Relaxed structures: Pca21 HfO2(100) on I-42m Zr3GeO8(001)

1 cell of HfO2(100) on 1 of Zr3GeO8(001), with [001] along [100]; the film is strained by −0.1% and −0.6% in the plane and +0.4% along its normal. The learned potential PET-MAD placed the film on the substrate, for up to three pairs of terminations. DFT then relaxed up to 6 Å on each side of the interface, with the rest of the substrate held and the rest of the film rigid, and the same atoms of each slab alone.

The strained slab of Pca21 HfO2(100) alone (14 Hf and 28 O atoms), relaxed in r2SCAN+rVV10:
42
Lattice="5.0088 0 0 0 5.0088 0 0 0 32" pbc="T T F"
O 1.337 1.264 7.046
O 3.657 3.829 7.244
Hf 0.064 0.076 7.982
Hf 2.498 2.495 8.167
O 0.945 3.567 8.856
O 3.823 1.184 9.106
O 1.306 1.16 9.638
O 3.365 3.531 9.988
Hf 0.047 2.475 10.575
Hf 2.526 0.101 10.899
O 0.781 4.12 11.47
O 3.8 1.464 11.895
O 1.287 1.479 12.201
O 3.244 4.144 12.685
Hf 0.043 0.115 13.207
Hf 2.55 2.442 13.55
O 0.733 3.429 14.075
O 3.803 1.081 14.607
O 1.299 1.08 14.774
O 3.238 3.43 15.305
Hf 0.046 2.442 15.829
Hf 2.548 0.114 16.175
O 0.741 4.142 16.697
O 3.802 1.484 17.23
O 1.298 1.484 17.397
O 3.244 4.144 17.93
Hf 0.043 0.115 18.452
Hf 2.55 2.442 18.796
O 0.733 3.429 19.321
O 3.795 1.087 19.803
O 1.296 1.097 20.109
O 3.289 3.457 20.53
Hf 0.016 2.458 21.107
Hf 2.545 0.086 21.428
O 0.871 4.027 22.031
O 3.805 1.398 22.369
O 1.307 1.376 22.899
O 3.445 4.006 23.155
Hf 4.996 0.066 23.843
Hf 2.552 2.489 24.026
O 1.148 3.741 24.782
O 3.828 1.298 24.963

The interface (4 Ge, 14 Hf, 60 O and 12 Zr atoms), relaxed in r2SCAN+rVV10:
90
Lattice="5.0088 0 0 0 5.0088 0 0 0 51.84" pbc="T T F"
O 1.163 1.177 6.559
O 3.839 3.853 6.56
Zr 2.498 0.009 7.516
Zr 5.004 2.514 7.517
O 3.505 1.508 8.409
O 1.502 3.511 8.407
O 1.074 1.077 9.234
O 3.936 3.934 9.234
Ge 0 0 10.145
Zr 2.503 2.506 10.121
O 3.93 1.078 11.057
O 1.079 3.932 11.057
O 1.519 1.519 11.8
O 3.49 3.49 11.8
Zr 2.504 0 12.752
Zr 0 2.504 12.752
O 4.023 0.986 13.704
O 0.986 4.023 13.704
O 1.435 1.435 14.429
O 3.573 3.573 14.429
Zr 0 0 15.366
Ge 2.504 2.504 15.366
O 3.573 1.435 16.303
O 1.435 3.573 16.303
O 0.986 0.986 17.027
O 4.023 4.023 17.027
Zr 2.504 0 17.979
Zr 0 2.504 17.979
O 3.49 1.519 18.931
O 1.519 3.49 18.931
O 1.069 1.069 19.656
O 3.94 3.94 19.656
Ge 0 0 20.593
Zr 2.504 2.504 20.593
O 3.938 1.071 21.515
O 1.067 3.949 21.538
O 3.493 3.494 22.247
O 1.522 1.53 22.267
Zr 0.004 2.516 23.221
Zr 2.508 5.002 23.191
O 4.022 0.974 24.121
O 0.999 4.044 24.192
O 1.369 1.511 24.907
O 3.574 3.561 24.863
Zr 5.006 0.034 25.823
Ge 2.497 2.53 25.819
O 3.461 1.298 26.638
O 1.517 3.598 26.865
O 4.064 3.955 27.383
O 0.915 1.028 27.58
Hf 2.621 0.044 28.293
Hf 0.105 2.638 28.549
O 3.369 1.687 29.175
O 1.345 4.012 29.573
O 3.844 4.031 29.911
O 0.849 1.65 30.308
Hf 2.61 2.686 30.904
Hf 0.093 0.008 31.223
O 3.318 1.004 31.773
O 1.343 3.658 32.262
O 3.849 3.655 32.49
O 0.795 0.995 32.998
Hf 2.603 0.015 33.52
Hf 0.101 2.697 33.863
O 3.293 1.71 34.388
O 1.354 4.058 34.92
O 3.859 4.059 35.086
O 0.789 1.709 35.618
Hf 2.606 2.697 36.142
Hf 0.099 0.016 36.488
O 3.301 0.996 37.01
O 1.353 3.655 37.543
O 3.857 3.655 37.71
O 0.795 0.995 38.243
Hf 2.603 0.015 38.765
Hf 0.101 2.697 39.109
O 3.293 1.71 39.634
O 1.346 4.052 40.116
O 3.856 4.041 40.422
O 0.84 1.682 40.843
Hf 2.576 2.681 41.419
Hf 0.096 0.044 41.741
O 3.431 1.112 42.344
O 1.356 3.741 42.682
O 3.867 3.763 43.212
O 0.996 1.133 43.468
Hf 2.547 0.064 44.156
Hf 0.103 2.65 44.338
O 3.708 1.397 45.095
O 1.379 3.841 45.276
